Relaxed structures from a DFT study of N on O's site in amorphous Ga-Zn oxide (Ga:Zn = 5:1)

They can include metastable forms and reference structures, such as a clean host or a free molecule. Learned potentials proposed many of the starting structures, and made any amorphous part.

A periodic cell (Ga60NO101Zn12, charge +1), relaxed in r2SCAN:
174
Lattice="12.8936 0 0 0 12.8936 0 0 0 12.8936" pbc="T T T"
O 3.712 5.495 0.056
O 3.669 11.795 0.086
Ga 7.494 1.163 0.196
O 9.363 1.162 0.201
O 11.997 2.705 0.215
Ga 5.498 5.117 0.306
O 0.03 7.778 0.298
O 2.172 3.056 0.351
Zn 7.315 7.68 0.368
O 1.09 0.102 0.469
Ga 12.125 9.532 0.556
O 0.796 5.323 0.735
O 3.56 9.025 0.767
Zn 10.068 12.349 0.803
O 11.547 11.232 1.025
O 5.767 6.879 1.056
O 7.832 9.455 1.09
Ga 2.509 4.699 1.208
O 10.585 8.513 1.221
O 8.796 3.96 1.281
Zn 2.334 1.403 1.407
O 11.12 6.046 1.408
Ga 4.828 12.395 1.354
O 0.768 10.15 1.605
Ga 0.072 6.695 1.845
Ga 0.214 11.985 1.822
O 5.968 4.424 1.909
Ga 2.218 9.161 1.945
O 7.213 1.532 2.016
Ga 12.268 2.272 1.984
Ga 10.152 4.725 2.247
O 11.671 0.532 2.299
O 3.943 0.833 2.285
Ga 7.401 3.363 2.312
O 8.788 11.978 2.277
O 1.754 7.393 2.395
Ga 8.454 10.194 2.675
O 1.057 2.2 2.755
Ga 5.696 6.335 2.843
Ga 10.382 7.54 2.891
O 5.265 11.582 2.93
O 11.371 3.547 2.96
O 3.054 4.789 2.996
Ga 7.977 0.376 3.287
O 9.446 5.966 3.457
O 12.147 7.266 3.526
N 3.967 5.786 3.552
O 9.521 8.979 3.64
O 1.116 12.28 3.556
O 5.808 8.128 3.67
O 3.102 9.257 3.654
Zn 5.096 9.905 3.838
Ga 2.902 7.333 3.867
Ga 4.641 0.254 3.964
Ga 11.054 0.366 4.019
O 7.647 3.357 4.113
O 9.412 1.212 4.185
Ga 1.058 1.104 4.254
O 7.78 10.587 4.366
O 6.512 5.831 4.467
O 6.648 0.344 4.596
O 4.627 2.011 4.724
Zn 2.203 10.814 4.727
Zn 12.04 3.454 4.767
O 0.445 9.777 4.837
Zn 8.369 5.165 4.883
Ga 0.216 7.938 4.937
O 12.231 1.471 4.977
Ga 6.377 2.421 5.143
O 10.914 11.858 5.131
O 1.722 6.857 5.204
O 3.573 12.276 5.225
Ga 6.44 7.578 5.319
Ga 4.706 5.289 5.365
Ga 8.967 9.408 5.434
O 1.877 1.9 5.735
Ga 9.348 2.262 5.732
O 10.331 3.796 5.814
O 5.685 10.168 5.806
Ga 11.943 10.511 5.76
Ga 7.02 11.55 5.839
O 3.091 4.521 6.138
O 12.825 4.662 6.063
O 8.053 7.883 6.081
Ga 3.603 2.716 6.154
O 10.738 9.14 6.156
O 5.524 3.832 6.254
O 4.967 6.916 6.313
O 7.658 2.438 6.47
Ga 1.548 5.464 6.525
O 2.869 9.813 6.49
O 8.103 5.238 6.822
O 0.172 7.951 6.831
O 8.508 10.71 6.762
Ga 3.655 12.709 7.029
Zn 11.163 12.872 7.02
Ga 11.271 4.8 7.094
O 9.68 1.105 7.158
O 10.57 6.5 7.168
Ga 4.572 9.897 7.238
O 6.78 12.795 7.269
Ga 1.162 1.502 7.411
Ga 1.751 8.745 7.434
O 12.263 11.301 7.415
O 4 1.555 7.548
Ga 6.857 4.138 7.605
Ga 11.375 8.11 7.587
O 1.875 12.668 7.598
Ga 8.758 6.708 7.716
Ga 7.999 1.222 7.953
O 2.761 7.322 7.957
O 12.363 1.206 8.069
O 4.549 11.532 8.121
Ga 4.665 6.908 8.204
O 1.137 5.386 8.369
O 5.218 8.666 8.511
Ga 8.521 10.089 8.46
Ga 0.801 11.531 8.548
O 1.789 2.735 8.617
O 5.993 5.511 8.608
O 8.864 8.313 8.699
O 7.27 2.805 8.868
O 11.562 4.306 8.876
O 1.388 9.829 8.915
Ga 6.199 12.155 8.936
O 11.823 8.504 9.26
O 6.988 10.539 9.345
Ga 0.505 3.891 9.367
Zn 3.406 1.897 9.514
O 9 5.867 9.511
Ga 2.133 6.436 9.505
O 9.921 10.88 9.519
O 8.041 0.281 9.575
O 3.878 6.079 9.83
Ga 12.335 0.977 9.899
O 5.515 0.606 10.027
Ga 5.204 4.899 10.192
Ga 10.485 5.061 10.223
O 0.465 12.366 10.199
O 4.741 3.152 10.264
Ga 5.722 9.342 10.261
Ga 6.367 2.227 10.365
Ga 10.865 9.514 10.377
Ga 9.377 12.396 10.498
Zn 8.462 7.395 10.569
Ga 0.884 9.287 10.634
O 0.045 2.509 10.667
O 10.722 0.791 10.768
O 1.326 7.488 10.779
O 4.956 10.922 10.932
O 3.018 0.562 10.978
O 0.949 4.816 11.021
O 4.335 8.48 11.223
O 9.842 3.734 11.332
O 11.369 6.238 11.433
O 7.14 8.701 11.394
O 12.26 9.849 11.54
O 1.987 10.486 11.524
Ga 4.663 12.668 11.48
O 6.362 5.174 11.618
O 9.739 8.702 11.586
Ga 1.72 12.338 11.734
Ga 0.298 6.372 11.927
O 7.18 2.571 11.968
Ga 10.478 2.196 12.059
Ga 3.699 10.054 12.096
O 8.904 11.589 12.088
Ga 0.667 3.355 12.231
Zn 8.23 4.44 12.233
Ga 8.382 9.874 12.254
O 8.665 6.458 12.561
Zn 4.046 7.389 12.747
Ga 10.392 7.123 12.819
O 6 0.072 12.883

A periodic cell (Ga60NO101Zn12, charge +1), relaxed in HSE06:
174
Lattice="12.8936 0 0 0 12.8936 0 0 0 12.8936" pbc="T T T"
O 3.714 5.505 0.069
O 3.686 11.795 0.085
Ga 7.495 1.175 0.191
O 9.361 1.16 0.185
O 12.001 2.692 0.21
Ga 5.493 5.12 0.311
O 0.032 7.782 0.293
O 2.162 3.07 0.356
Zn 7.314 7.691 0.367
O 1.11 0.095 0.471
Ga 12.128 9.538 0.552
O 0.797 5.339 0.737
O 3.547 9.033 0.769
Zn 10.06 12.343 0.805
O 11.561 11.243 1.006
O 5.775 6.876 1.065
O 7.852 9.459 1.093
Ga 2.503 4.711 1.205
O 10.602 8.511 1.222
O 8.787 3.978 1.291
Zn 2.337 1.414 1.413
O 11.119 6.055 1.412
Ga 4.832 12.401 1.355
O 0.765 10.15 1.606
Ga 0.067 6.708 1.839
Ga 0.219 11.987 1.816
O 5.962 4.423 1.906
Ga 2.211 9.161 1.949
O 7.229 1.541 2.01
Ga 12.262 2.27 1.982
Ga 10.151 4.735 2.247
O 11.669 0.534 2.302
O 3.95 0.833 2.288
Ga 7.394 3.37 2.312
O 8.796 11.979 2.296
O 1.745 7.398 2.402
Ga 8.459 10.197 2.682
O 1.047 2.196 2.753
Ga 5.677 6.334 2.846
O 11.368 3.553 2.947
Ga 10.389 7.545 2.894
O 5.256 11.58 2.926
O 3.062 4.805 2.987
Ga 7.98 0.389 3.286
N 3.952 5.784 3.549
O 9.456 5.972 3.459
O 12.152 7.275 3.525
O 9.524 8.98 3.639
O 1.106 12.287 3.551
O 5.784 8.116 3.683
O 3.091 9.25 3.656
Zn 5.091 9.903 3.845
Ga 2.894 7.332 3.867
Ga 4.644 0.246 3.964
Ga 11.051 0.372 4.016
O 7.637 3.357 4.11
Ga 1.045 1.105 4.25
O 9.411 1.214 4.192
O 7.774 10.571 4.369
O 6.499 5.826 4.46
O 6.649 0.339 4.586
O 4.632 2 4.728
Zn 2.196 10.813 4.732
Zn 12.027 3.461 4.76
O 0.434 9.781 4.849
Zn 8.357 5.173 4.879
Ga 0.222 7.945 4.934
O 12.225 1.481 4.964
Ga 6.376 2.42 5.141
O 10.933 11.873 5.138
O 1.722 6.859 5.21
O 3.572 12.276 5.224
Ga 6.43 7.561 5.318
Ga 4.698 5.283 5.361
Ga 8.956 9.388 5.432
O 1.869 1.883 5.735
Ga 9.346 2.263 5.737
O 10.335 3.788 5.826
O 5.676 10.176 5.81
Ga 11.932 10.511 5.771
Ga 7.021 11.536 5.84
Ga 3.594 2.703 6.14
O 3.084 4.505 6.118
O 12.819 4.67 6.06
O 8.044 7.868 6.064
O 5.521 3.83 6.248
O 10.732 9.14 6.157
O 4.966 6.898 6.319
O 7.655 2.431 6.462
Ga 1.546 5.449 6.513
O 2.866 9.817 6.508
O 8.095 5.236 6.825
O 0.174 7.958 6.825
O 8.497 10.683 6.763
Ga 3.647 12.703 7.026
Zn 11.173 12.887 7.009
Ga 11.273 4.799 7.095
O 9.683 1.116 7.16
O 10.564 6.494 7.167
Ga 4.572 9.901 7.244
O 6.797 12.786 7.264
Ga 1.176 1.493 7.42
Ga 1.748 8.749 7.444
O 12.26 11.302 7.42
O 3.977 1.55 7.539
Ga 6.847 4.136 7.6
Ga 11.377 8.1 7.57
O 1.874 12.658 7.607
Ga 8.759 6.691 7.729
Ga 8.004 1.219 7.948
O 2.766 7.34 7.972
O 12.379 1.195 8.075
O 4.558 11.54 8.112
Ga 4.668 6.913 8.209
O 1.164 5.378 8.362
O 5.214 8.67 8.516
Ga 8.511 10.076 8.463
O 1.783 2.728 8.626
O 5.987 5.505 8.609
Ga 0.79 11.532 8.554
O 8.804 8.295 8.7
O 7.265 2.799 8.854
O 11.577 4.32 8.876
O 1.357 9.825 8.92
Ga 6.205 12.16 8.927
O 11.784 8.481 9.248
O 6.982 10.543 9.34
Ga 0.512 3.895 9.37
Zn 3.409 1.904 9.518
O 9.018 5.863 9.516
Ga 2.139 6.441 9.5
O 9.908 10.863 9.524
O 8.054 0.279 9.565
O 3.88 6.078 9.826
Ga 12.342 0.978 9.903
O 5.535 0.601 10.032
Ga 5.205 4.901 10.193
Ga 10.495 5.059 10.228
O 0.478 12.375 10.203
O 4.752 3.154 10.255
Ga 5.727 9.35 10.265
Ga 6.372 2.227 10.355
Ga 10.87 9.508 10.374
Ga 9.38 12.39 10.492
Zn 8.472 7.399 10.572
Ga 0.903 9.288 10.648
O 0.046 2.51 10.666
O 10.727 0.785 10.762
O 1.32 7.483 10.771
O 4.959 10.924 10.935
O 3.036 0.562 10.985
O 0.938 4.813 11.025
O 4.351 8.489 11.237
O 9.855 3.732 11.334
O 11.37 6.235 11.442
O 7.147 8.716 11.4
O 12.268 9.838 11.53
O 2.001 10.492 11.522
Ga 4.677 12.666 11.482
O 6.352 5.164 11.625
O 9.747 8.707 11.589
Ga 1.737 12.342 11.733
Ga 0.295 6.374 11.927
O 7.185 2.568 11.954
Ga 10.481 2.189 12.052
Ga 3.708 10.059 12.101
O 8.914 11.584 12.08
Ga 0.664 3.353 12.229
Zn 8.239 4.442 12.231
Ga 8.393 9.874 12.257
O 8.669 6.469 12.558
Ga 10.395 7.127 12.821
Zn 4.057 7.401 12.762
O 6.004 0.082 12.888

A periodic cell (Ga60NO101Zn12, net moment 1 μB), relaxed in r2SCAN:
174
Lattice="12.8936 0 0 0 12.8936 0 0 0 12.8936" pbc="T T T"
O 5.944 0.152 0.024
O 11.93 2.566 0.088
O 2.082 2.929 0.137
O 9.324 1.139 0.17
O 0.482 5.033 0.212
O 3.743 11.667 0.163
Ga 7.464 1.195 0.254
Zn 7.223 7.657 0.285
O 1.073 0.037 0.395
O 0.174 7.576 0.437
O 3.385 8.716 0.545
Ga 5.311 5.126 0.63
O 3.535 5.632 0.562
Ga 12.254 9.384 0.607
Zn 10.111 12.336 0.817
Ga 2.143 4.559 0.975
O 11.552 11.104 0.998
O 7.873 9.392 1.132
O 10.66 8.389 1.247
Zn 2.278 1.341 1.329
O 11.052 5.84 1.277
O 6.021 6.715 1.322
O 8.518 4.059 1.358
Ga 4.841 12.379 1.424
O 0.867 10.125 1.537
Ga 0.206 11.908 1.739
Ga 12.815 6.331 1.82
Ga 12.146 2.226 1.871
O 5.537 3.933 1.937
Ga 2.466 9.325 1.983
O 7.213 1.484 2.081
O 11.575 0.483 2.212
Ga 9.973 4.714 2.24
O 8.797 11.954 2.227
O 3.826 0.748 2.338
Ga 7.172 3.323 2.389
O 1.359 5.244 2.535
O 0.965 2.24 2.608
Ga 8.468 10.201 2.7
O 11.204 3.476 2.853
O 5.774 11.926 2.941
Ga 10.449 7.587 2.989
Ga 5.814 6.823 3.081
O 1.925 7.951 3.095
O 3.452 10.37 3.113
Ga 7.826 0.2 3.309
O 9.546 6.003 3.511
Ga 2.501 6.275 3.521
O 12.236 7.255 3.452
O 1.016 12.398 3.453
N 4.28 5.884 3.732
O 9.541 9.024 3.678
O 6.067 8.498 3.826
Zn 5.185 10.232 3.935
Ga 10.985 0.32 3.951
Ga 4.728 0.393 3.986
Ga 0.958 1.206 4.146
O 9.333 1.109 4.199
O 7.601 3.428 4.162
O 8.008 10.852 4.439
Zn 2.248 11.104 4.417
O 6.739 6.08 4.532
Zn 11.889 3.47 4.633
Ga 0.667 8.053 4.592
O 4.681 2.151 4.721
O 0.644 9.915 4.713
O 6.686 0.487 4.792
O 12.138 1.504 4.867
Zn 8.444 5.153 4.955
O 11.005 11.818 5.095
O 1.697 6.531 5.159
O 3.685 12.352 5.226
Ga 6.434 2.478 5.278
Ga 4.875 5.348 5.48
Ga 6.626 7.759 5.455
Ga 9.151 9.606 5.479
O 1.853 1.868 5.654
Ga 9.345 2.207 5.698
O 10.185 3.861 5.73
Ga 12.138 10.51 5.687
O 5.87 10.341 5.863
Ga 7.172 11.715 5.948
Ga 3.566 2.68 6.128
O 12.765 4.393 6.068
O 3.153 4.47 6.083
O 10.896 9.186 6.112
O 8.221 8.106 6.212
O 5.641 3.932 6.378
Ga 1.491 5.233 6.423
O 5.136 6.996 6.365
O 3.117 9.635 6.467
O 7.748 2.532 6.57
O 0.431 8.084 6.644
O 8.043 5.429 6.92
O 8.691 10.872 6.856
Ga 11.208 4.78 7.024
Ga 3.727 12.712 7.039
Zn 11.12 12.767 6.987
O 10.681 6.547 7.131
O 9.725 1.111 7.168
Ga 4.727 9.964 7.243
Ga 1.145 1.439 7.334
O 6.854 0.011 7.378
Ga 11.661 8.11 7.436
O 12.338 11.28 7.368
O 4.024 1.571 7.531
Ga 1.99 8.644 7.46
O 1.936 12.645 7.574
Ga 8.892 6.856 7.726
Ga 6.882 4.29 7.77
O 12.362 1.137 8.005
Ga 8.079 1.33 8.041
O 1.103 5.396 8.209
Ga 4.8 7.048 8.195
O 4.625 11.572 8.162
O 2.957 7.25 8.254
O 1.776 2.718 8.496
O 5.457 8.741 8.482
Ga 8.631 10.146 8.512
Ga 0.863 11.478 8.5
O 11.462 4.274 8.8
O 5.753 5.563 8.814
O 8.928 8.381 8.814
O 1.505 9.798 8.87
O 7.304 2.916 8.968
Ga 6.274 12.215 9.006
Ga 0.423 3.851 9.172
O 11.927 8.515 9.162
O 7.104 10.62 9.405
Zn 3.387 1.875 9.503
O 8.977 5.891 9.463
Ga 2.082 6.188 9.586
O 10.039 10.882 9.582
O 8.097 0.362 9.652
Ga 12.317 0.923 9.837
O 5.529 0.621 10.079
O 0.466 12.319 10.145
O 4.711 3.124 10.248
Ga 10.419 5.039 10.19
Ga 5.827 9.399 10.268
Ga 6.349 2.251 10.409
Ga 5.039 4.895 10.429
Ga 10.938 9.415 10.363
O 12.886 2.511 10.514
Ga 9.394 12.366 10.543
O 3.539 5.853 10.615
Zn 8.493 7.404 10.584
Ga 0.978 9.264 10.585
O 10.728 0.773 10.74
O 0.89 4.866 10.689
O 1.377 7.47 10.799
O 3.032 0.516 10.982
O 5.035 10.929 10.98
O 4.401 8.484 11.069
O 9.767 3.765 11.346
O 11.292 6.303 11.329
O 7.183 8.724 11.434
O 2.074 10.481 11.447
Ga 4.674 12.65 11.534
O 9.794 8.69 11.619
O 12.346 9.643 11.564
Ga 1.708 12.291 11.669
Ga 0.197 6.383 11.798
O 6.143 5.169 11.881
Ga 10.378 2.176 11.989
O 7.181 2.588 11.99
Ga 0.521 3.371 12.067
Ga 3.761 9.97 12.095
O 8.919 11.568 12.121
Zn 3.522 7.168 12.172
Zn 8.084 4.448 12.291
Ga 8.462 9.848 12.325
O 8.621 6.441 12.478
Ga 10.338 7.057 12.825

A periodic cell (Ga60NO101Zn12, net moment 1 μB), relaxed in HSE06:
174
Lattice="12.8936 0 0 0 12.8936 0 0 0 12.8936" pbc="T T T"
O 5.953 0.162 0.021
O 11.931 2.564 0.09
O 2.073 2.942 0.136
O 9.323 1.137 0.151
Ga 7.468 1.207 0.243
O 0.481 5.039 0.2
O 3.766 11.668 0.163
Zn 7.232 7.669 0.3
O 1.09 0.031 0.394
O 0.17 7.579 0.429
O 3.372 8.724 0.548
Ga 5.319 5.125 0.628
O 3.544 5.625 0.555
Ga 12.251 9.391 0.604
Zn 10.105 12.335 0.821
Ga 2.14 4.575 0.957
O 11.561 11.115 0.989
O 7.894 9.405 1.138
O 10.672 8.386 1.244
Zn 2.279 1.353 1.328
O 11.054 5.85 1.28
O 6.018 6.719 1.324
O 8.528 4.064 1.36
Ga 4.85 12.399 1.418
O 0.86 10.124 1.538
Ga 0.211 11.91 1.729
Ga 12.813 6.347 1.816
Ga 12.147 2.23 1.872
O 5.555 3.943 1.931
Ga 2.453 9.319 1.987
O 7.233 1.494 2.069
O 11.576 0.491 2.213
Ga 9.981 4.719 2.236
O 3.834 0.761 2.332
O 8.813 11.963 2.26
Ga 7.178 3.33 2.383
O 1.358 5.257 2.514
O 0.963 2.241 2.609
Ga 8.48 10.206 2.711
O 11.211 3.486 2.846
O 5.744 11.919 2.942
Ga 10.452 7.585 2.985
Ga 5.799 6.815 3.079
O 1.91 7.951 3.103
O 3.432 10.345 3.13
Ga 7.86 0.243 3.31
O 12.234 7.257 3.45
O 1.007 12.406 3.444
O 9.546 6.003 3.504
Ga 2.475 6.277 3.528
N 4.257 5.896 3.747
O 9.551 9.019 3.675
O 6.037 8.476 3.841
Zn 5.172 10.223 3.937
Ga 10.998 0.33 3.951
Ga 4.726 0.378 3.978
Ga 0.958 1.21 4.142
O 9.353 1.128 4.206
O 7.598 3.422 4.156
O 8 10.81 4.445
Zn 2.229 11.109 4.405
O 6.718 6.063 4.524
Zn 11.883 3.476 4.634
Ga 0.656 8.058 4.598
O 4.693 2.128 4.726
O 0.627 9.915 4.728
O 6.708 0.474 4.776
O 12.145 1.516 4.856
Zn 8.434 5.153 4.95
O 11.025 11.842 5.105
O 1.677 6.526 5.161
O 3.674 12.358 5.222
Ga 6.44 2.468 5.269
Ga 4.867 5.34 5.487
Ga 6.615 7.734 5.453
Ga 9.135 9.576 5.48
O 1.85 1.857 5.656
Ga 9.349 2.214 5.71
O 10.19 3.861 5.739
Ga 12.122 10.511 5.7
O 5.853 10.352 5.867
Ga 7.173 11.699 5.939
Ga 3.566 2.666 6.113
O 12.762 4.403 6.069
O 3.148 4.454 6.064
O 10.886 9.187 6.113
O 8.21 8.079 6.196
O 5.637 3.922 6.37
Ga 1.493 5.224 6.421
O 5.136 6.979 6.375
O 3.115 9.63 6.502
O 7.745 2.521 6.56
O 0.428 8.085 6.65
O 8.032 5.421 6.923
O 8.674 10.841 6.854
Ga 11.212 4.784 7.025
Ga 3.718 12.704 7.032
Zn 11.135 12.786 6.98
O 10.671 6.543 7.129
O 9.732 1.126 7.174
Ga 1.161 1.432 7.343
Ga 4.729 9.966 7.254
O 6.87 0.002 7.37
Ga 11.653 8.103 7.427
O 12.333 11.279 7.376
O 4 1.564 7.523
Ga 1.98 8.644 7.479
O 1.933 12.634 7.578
Ga 8.886 6.84 7.733
Ga 6.867 4.286 7.766
O 12.379 1.131 8.011
Ga 8.082 1.324 8.035
O 1.133 5.378 8.209
Ga 4.795 7.051 8.2
O 4.631 11.582 8.152
O 2.954 7.254 8.266
O 1.768 2.705 8.514
O 5.444 8.741 8.495
Ga 8.619 10.135 8.514
Ga 0.853 11.479 8.506
O 11.475 4.287 8.798
O 5.74 5.558 8.811
O 8.866 8.365 8.807
O 1.47 9.794 8.882
O 7.298 2.909 8.951
Ga 6.277 12.219 8.993
Ga 0.428 3.855 9.177
O 11.881 8.495 9.152
O 7.096 10.625 9.399
Zn 3.391 1.883 9.507
O 8.989 5.888 9.467
O 8.11 0.359 9.641
Ga 2.084 6.187 9.593
O 10.023 10.868 9.586
Ga 12.324 0.931 9.84
O 5.548 0.618 10.081
O 0.482 12.336 10.148
O 4.722 3.127 10.242
Ga 10.425 5.036 10.189
Ga 5.833 9.407 10.276
Ga 6.355 2.252 10.398
Ga 5.039 4.897 10.43
Ga 10.944 9.418 10.362
O 12.872 2.523 10.519
Ga 9.397 12.364 10.539
O 3.545 5.86 10.614
Zn 8.499 7.408 10.587
Ga 0.996 9.269 10.607
O 10.735 0.767 10.736
O 0.894 4.871 10.686
O 1.365 7.471 10.791
O 3.05 0.518 10.989
O 5.032 10.931 10.978
O 4.422 8.494 11.096
O 9.779 3.759 11.341
O 11.29 6.296 11.335
O 7.191 8.739 11.444
O 2.088 10.489 11.45
Ga 4.688 12.648 11.531
O 9.802 8.693 11.617
O 12.352 9.646 11.558
Ga 1.725 12.298 11.667
Ga 0.192 6.387 11.793
O 6.141 5.162 11.88
Ga 10.387 2.171 11.982
O 7.186 2.588 11.974
Ga 0.514 3.377 12.069
Ga 3.77 9.977 12.106
O 8.932 11.563 12.116
Zn 3.539 7.174 12.182
Zn 8.095 4.449 12.289
Ga 8.473 9.848 12.326
O 8.624 6.452 12.483
Ga 10.342 7.059 12.823

A periodic cell (Ga60NO101Zn12, charge -1), relaxed in r2SCAN:
174
Lattice="12.8936 0 0 0 12.8936 0 0 0 12.8936" pbc="T T T"
O 5.945 0.164 0.017
O 11.94 2.57 0.101
O 9.339 1.122 0.158
Ga 7.471 1.2 0.24
O 2.088 2.947 0.177
O 0.503 5.045 0.224
O 3.742 11.683 0.168
Zn 7.213 7.625 0.319
O 1.086 0.053 0.412
O 0.179 7.593 0.444
O 3.556 5.61 0.492
Ga 5.324 5.084 0.619
O 3.395 8.722 0.565
Ga 12.258 9.393 0.612
Zn 10.109 12.324 0.814
Ga 2.165 4.585 1.023
O 11.569 11.119 0.985
O 7.857 9.377 1.129
O 10.657 8.406 1.25
O 8.571 4.032 1.337
O 11.077 5.862 1.292
Zn 2.301 1.363 1.352
O 6.065 6.626 1.361
Ga 4.852 12.391 1.424
O 0.873 10.133 1.544
O 5.605 3.628 1.58
Ga 0.218 11.917 1.75
Ga 12.848 6.36 1.849
Ga 12.165 2.223 1.881
Ga 2.462 9.315 2.005
O 7.28 1.433 2.073
O 11.59 0.48 2.222
Ga 10 4.711 2.233
O 8.826 11.912 2.235
Ga 7.189 3.285 2.326
O 3.831 0.734 2.358
O 0.975 2.239 2.633
O 1.371 5.291 2.555
Ga 8.45 10.168 2.706
O 11.223 3.471 2.861
O 5.78 11.904 2.931
Ga 10.446 7.581 2.986
Ga 5.675 6.79 3.109
O 1.916 7.943 3.104
O 3.443 10.371 3.13
Ga 7.844 0.159 3.312
O 9.573 5.987 3.514
O 12.227 7.282 3.46
O 1.02 12.396 3.472
Ga 2.585 6.286 3.574
N 4.277 5.709 3.662
O 9.527 9.006 3.69
O 6.078 8.498 3.794
Zn 5.185 10.205 3.919
Ga 10.998 0.313 3.959
Ga 4.74 0.373 3.999
O 7.574 3.439 4.104
O 9.342 1.093 4.2
Ga 0.969 1.203 4.168
O 8.011 10.856 4.441
Zn 2.25 11.096 4.445
O 6.766 6.099 4.503
Zn 11.897 3.468 4.642
Ga 0.67 8.051 4.59
O 4.67 2.13 4.731
O 0.637 9.917 4.72
O 6.685 0.475 4.777
O 12.143 1.498 4.884
Zn 8.421 5.157 4.925
O 11.012 11.817 5.11
Ga 6.418 2.514 5.237
O 1.66 6.531 5.171
O 3.68 12.354 5.243
Ga 4.813 5.374 5.407
Ga 6.635 7.737 5.417
Ga 9.14 9.604 5.489
O 1.859 1.872 5.67
Ga 9.345 2.201 5.687
O 10.183 3.852 5.723
Ga 12.138 10.504 5.708
O 5.853 10.36 5.858
Ga 7.157 11.72 5.942
Ga 3.582 2.705 6.14
O 12.753 4.376 6.094
O 10.881 9.196 6.135
O 3.129 4.477 6.156
O 8.209 8.112 6.223
O 5.621 3.955 6.336
Ga 1.472 5.241 6.437
O 5.16 7 6.366
O 7.735 2.525 6.525
O 3.101 9.661 6.475
O 0.418 8.114 6.656
O 8.066 5.41 6.914
O 8.674 10.876 6.862
Ga 11.188 4.772 7.03
Zn 11.13 12.787 6.988
O 10.675 6.544 7.135
Ga 3.732 12.723 7.052
O 9.721 1.12 7.168
Ga 4.725 9.966 7.241
Ga 1.154 1.456 7.349
O 6.837 0.017 7.372
Ga 11.651 8.105 7.445
O 12.343 11.295 7.381
O 4.02 1.583 7.546
Ga 1.982 8.656 7.465
O 1.941 12.659 7.598
Ga 6.852 4.302 7.73
Ga 8.879 6.856 7.723
O 12.368 1.15 8.017
Ga 8.062 1.337 8.018
O 1.072 5.42 8.223
Ga 4.8 7.045 8.172
O 2.951 7.259 8.238
O 4.625 11.573 8.17
O 1.771 2.729 8.523
O 5.435 8.747 8.494
Ga 8.626 10.144 8.515
Ga 0.866 11.49 8.517
O 11.455 4.274 8.809
O 5.763 5.565 8.795
O 8.918 8.379 8.819
O 7.282 2.914 8.924
O 1.502 9.808 8.884
Ga 6.28 12.215 9.006
Ga 0.418 3.867 9.189
O 11.918 8.513 9.17
O 7.101 10.618 9.414
Zn 3.389 1.893 9.512
O 8.981 5.897 9.47
O 8.098 0.355 9.628
Ga 2.085 6.202 9.58
O 10.036 10.884 9.583
Ga 12.322 0.94 9.85
O 5.531 0.624 10.074
Ga 10.424 5.052 10.2
O 0.471 12.335 10.162
O 4.719 3.134 10.254
Ga 5.814 9.398 10.274
Ga 6.356 2.256 10.387
Ga 5.062 4.908 10.42
Ga 10.932 9.417 10.368
O 12.883 2.526 10.538
Ga 9.39 12.371 10.542
O 3.567 5.881 10.567
Zn 8.479 7.397 10.596
Ga 0.982 9.27 10.599
O 10.725 0.78 10.736
O 0.909 4.873 10.7
O 1.381 7.477 10.804
O 3.034 0.527 10.987
O 5.04 10.933 10.998
O 4.38 8.502 11.079
O 11.306 6.313 11.337
O 9.787 3.775 11.357
O 7.165 8.707 11.443
O 2.072 10.491 11.464
Ga 4.677 12.659 11.534
O 9.786 8.694 11.619
O 12.344 9.649 11.566
Ga 1.716 12.304 11.688
Ga 0.212 6.388 11.814
O 7.248 2.566 11.932
O 6.173 5.202 11.851
Ga 10.387 2.183 11.998
Ga 0.539 3.389 12.091
Ga 3.758 9.98 12.118
O 8.904 11.559 12.113
Zn 3.548 7.164 12.174
Zn 8.081 4.449 12.29
Ga 8.442 9.837 12.323
O 8.636 6.444 12.489
Ga 10.35 7.063 12.834
